Relaxed structures from a DFT study of one Y atom on free-standing pristine monolayer GaS

They can include metastable forms and reference structures, such as a clean host or a free molecule. Learned potentials proposed many of the starting structures, and made any amorphous part.

A slab (Ga32S32Y, net moment 1 μB), relaxed in r2SCAN+rVV10:
65
Lattice="14.3082 0 0 -7.1541 12.3913 0 0 0 19" pbc="T T F"
Y 7.08 12.338 6.337
S 1.778 1.015 7.792
S 5.394 0.977 7.769
S 8.982 1.007 7.782
S 10.753 4.121 7.84
S 3.556 4.165 7.77
S 7.21 4.153 7.794
S 8.956 7.235 7.839
S 5.374 7.264 7.779
S 0.01 4.096 7.898
S -1.787 7.217 7.867
S 1.791 7.228 7.858
S -3.591 10.334 7.899
S 0.012 10.309 7.86
S 3.593 10.325 7.868
S 12.528 1.02 8.02
S 7.159 10.323 8.019
Ga 7.104 2.095 8.897
Ga 1.854 5.148 8.924
Ga 5.376 5.099 8.891
Ga -1.784 5.151 8.948
Ga 8.955 5.159 8.903
Ga 3.602 8.224 8.922
Ga -3.575 8.253 8.948
Ga 0.016 8.257 8.937
Ga -1.758 11.404 8.925
Ga 1.779 11.384 8.923
Ga 0.134 2.095 9.047
Ga 10.583 2.115 8.967
Ga 7.135 8.093 8.967
Ga -5.262 11.443 9.048
Ga 5.278 11.296 9.089
Ga 4.464 2.564 9.309
Ga 7.102 2.048 11.314
Ga 5.335 5.102 11.309
Ga 8.934 5.145 11.345
Ga 3.483 1.997 11.416
Ga 10.674 2.05 11.407
Ga -1.795 5.147 11.38
Ga 1.824 5.141 11.368
Ga -3.583 8.245 11.38
Ga 0.003 8.249 11.367
Ga 3.594 8.232 11.373
Ga 7.124 8.198 11.408
Ga -1.778 11.381 11.368
Ga 1.783 11.368 11.374
Ga 0.035 2.023 11.49
Ga 5.338 11.329 11.51
Ga -5.373 11.39 11.491
S 0.004 4.128 12.443
S 7.145 4.114 12.381
S 10.719 4.124 12.445
S -1.79 7.214 12.444
S 1.788 7.216 12.429
S 8.943 7.202 12.445
S -3.566 10.312 12.443
S 0.001 10.311 12.429
S 5.375 1.011 12.476
S 8.929 1.008 12.475
S 12.486 1.036 12.465
S 3.573 4.128 12.475
S 5.348 7.205 12.471
S 3.54 10.291 12.478
S 7.152 10.275 12.465
S 1.708 0.973 12.663

A slab (Ga32S32Y, net moment 1 μB), relaxed in r2SCAN+rVV10:
65
Lattice="14.3082 0 0 -7.1541 12.3913 0 0 0 19" pbc="T T F"
S 7.094 10.462 5.86
S 5.332 7.209 6.336
S 3.478 10.301 6.339
S 12.555 1.182 6.373
S 5.363 1.047 6.545
S 8.95 1.066 6.468
S 7.181 4.146 6.519
S 0.027 4.182 6.475
S 10.724 4.187 6.528
S 1.772 7.248 6.493
S 8.958 7.251 6.452
S -0.065 10.362 6.501
S 1.808 0.984 6.647
S 3.598 4.13 6.57
S -1.825 7.281 6.55
S -3.636 10.338 6.613
Ga 7.092 8.462 7.143
Ga 5.371 11.378 7.106
Ga 10.756 2.089 7.522
Ga 3.608 8.262 7.492
Ga -5.61 11.203 7.518
Ga 1.767 11.377 7.509
Ga 0.03 2.134 7.566
Ga 7.172 2.076 7.586
Ga -1.767 5.202 7.573
Ga 1.796 5.197 7.59
Ga 5.41 5.22 7.565
Ga 8.934 5.228 7.604
Ga -0.008 8.299 7.578
Ga -1.827 11.384 7.643
Ga 3.604 2.065 7.666
Ga -3.635 8.272 7.668
Ga 7.414 9.73 9.166
Ga 5.432 11.298 9.604
Ga 3.688 8.285 9.945
Ga 1.826 11.369 9.943
Ga 10.814 2.027 9.957
Ga 7.212 2.067 10.025
Ga 0.1 2.193 10
Ga -1.745 5.217 10.002
Ga 1.834 5.224 10.026
Ga 5.482 5.255 10.003
Ga 0.036 8.305 10.007
Ga 3.675 2.145 10.091
Ga 8.991 5.17 10.051
Ga -3.603 8.275 10.129
Ga -1.797 11.388 10.078
S 12.698 0.863 10.901
S 3.727 10.391 10.888
S 10.817 4.072 11.047
S 1.866 7.31 11.042
S 9.034 1.023 11.054
S 5.438 1.063 11.15
S 7.204 4.131 11.093
S 0.016 4.228 11.107
S 3.682 4.254 11.064
S -1.73 7.26 11.09
S 0.064 10.366 11.078
S 5.351 7.228 11.211
S -3.532 10.329 11.174
S 1.857 1.441 11.296
S 9.146 7.063 11.37
Ga 7.285 8.467 11.356
Y -6.016 11.31 11.382
S 7.332 9.773 13.14

A slab (Ga32S32Y, net moment 1 μB), relaxed in r2SCAN+rVV10:
65
Lattice="14.3082 0 0 -7.1541 12.3913 0 0 0 19" pbc="T T F"
S -3.666 10.208 5.857
S -1.717 7.158 6.336
S 0.033 10.309 6.334
S 8.794 7.187 6.37
S 5.336 1.036 6.451
S 12.508 1.024 6.545
S 8.915 1.051 6.517
S 0 4.059 6.498
S 3.549 4.075 6.548
S 7.107 4.098 6.526
S 10.697 4.123 6.466
S 1.778 7.207 6.49
S 5.307 7.229 6.475
S 1.808 0.979 6.61
S 3.566 10.347 6.57
S 7.188 10.371 6.646
Ga -3.598 8.258 7.103
Ga -1.934 11.205 7.14
Ga -1.794 5.139 7.506
Ga 8.908 5.176 7.519
Ga -0.018 8.289 7.49
Ga -5.107 11.229 7.518
Ga -0.002 2.022 7.641
Ga 7.102 2.028 7.602
Ga 10.712 2.077 7.584
Ga 1.759 5.139 7.575
Ga 5.321 5.165 7.572
Ga 3.542 8.252 7.588
Ga 7.08 8.255 7.565
Ga 1.716 11.372 7.563
Ga 3.594 2.013 7.667
Ga 5.353 11.383 7.665
Ga -3.193 10.849 9.165
Ga -3.56 8.349 9.602
Ga -1.818 5.193 9.94
Ga -0.076 8.346 9.944
Ga 7.123 2.107 10.049
Ga 10.699 2.117 10.024
Ga 1.731 5.174 10.004
Ga 5.296 5.177 10.001
Ga 8.933 5.255 9.954
Ga 3.499 8.271 10.024
Ga 6.994 8.287 10
Ga 1.651 11.416 10.002
Ga -0.023 2.046 10.077
Ga 3.576 2.039 10.128
Ga 5.25 11.404 10.091
S -1.92 7.328 10.886
S 9 7.466 10.899
S 7.16 4.237 11.045
S 1.678 7.255 11.041
S 8.916 1.078 11.092
S 12.456 1.082 11.147
S -0.068 4.169 11.076
S 3.519 4.168 11.089
S 10.693 4.217 11.052
S 5.273 7.197 11.105
S 3.418 10.357 11.062
S 1.762 1.076 11.175
S 0.008 10.315 11.209
S 6.769 10.183 11.298
S 5.407 1.292 11.367
Y -4.996 10.827 11.388
Ga -2.033 11.37 11.355
S -3.183 10.761 13.143

A slab (Ga32S32Y, net moment 1 μB), relaxed in r2SCAN+rVV10:
65
Lattice="14.3082 0 0 -7.1541 12.3913 0 0 0 19" pbc="T T F"
S -1.63 7.082 6.722
S 6.816 10.159 6.668
S 1.797 1.311 6.805
S 8.842 7.145 6.765
S -3.263 10.081 6.814
S 0.009 4.111 6.947
S 7.09 4.062 6.922
S 10.725 4.111 6.929
S 8.915 1.015 6.966
S 12.53 1.027 7.026
S 3.585 4.121 7.025
S 1.796 7.22 6.963
S 5.304 7.164 6.982
S 3.489 10.328 6.96
S -0.028 10.363 7.142
S 5.304 0.926 7.193
Y -5.397 11.277 7.63
Ga -3.501 7.96 7.708
Ga 8.89 5.121 7.944
Ga 7.113 8.231 7.931
Ga 10.699 2.064 8.031
Ga -1.764 5.144 7.981
Ga 1.769 5.158 8.049
Ga -0.02 8.21 8.009
Ga 3.546 8.272 8.049
Ga 5.304 11.318 8.027
Ga 7.155 2.047 8.077
Ga 0.015 2.084 8.091
Ga 3.528 2.087 8.141
Ga 5.365 5.128 8.072
Ga 1.794 11.38 8.111
Ga -1.856 11.239 8.305
Ga -3.595 7.929 10.109
Ga -4.127 10.292 10.318
Ga -6.006 11.948 10.321
Ga -1.806 5.229 10.423
Ga 8.896 5.158 10.388
Ga 7.165 8.337 10.39
Ga 7.188 2.139 10.502
Ga 10.702 2.092 10.462
Ga -0.02 2.22 10.538
Ga 1.768 5.212 10.491
Ga 5.374 5.185 10.495
Ga -0.039 8.268 10.455
Ga 3.555 8.304 10.485
Ga 5.328 11.337 10.476
Ga 1.827 11.41 10.532
Ga 3.501 2.112 10.592
Ga -1.764 11.422 10.883
S 8.939 7.23 11.409
S 12.5 1.057 11.499
S 10.709 4.181 11.476
S -1.87 7.291 11.496
S 1.764 7.271 11.549
S 5.389 7.284 11.488
S 8.947 1.081 11.604
S 5.403 1.203 11.61
S 3.565 4.214 11.585
S 7.17 4.187 11.577
S -0.057 4.27 11.594
S 0.096 10.306 11.601
S 3.573 10.34 11.61
S 7.114 10.34 11.594
S 1.7 1.252 11.784
S -3.353 10.718 12.332
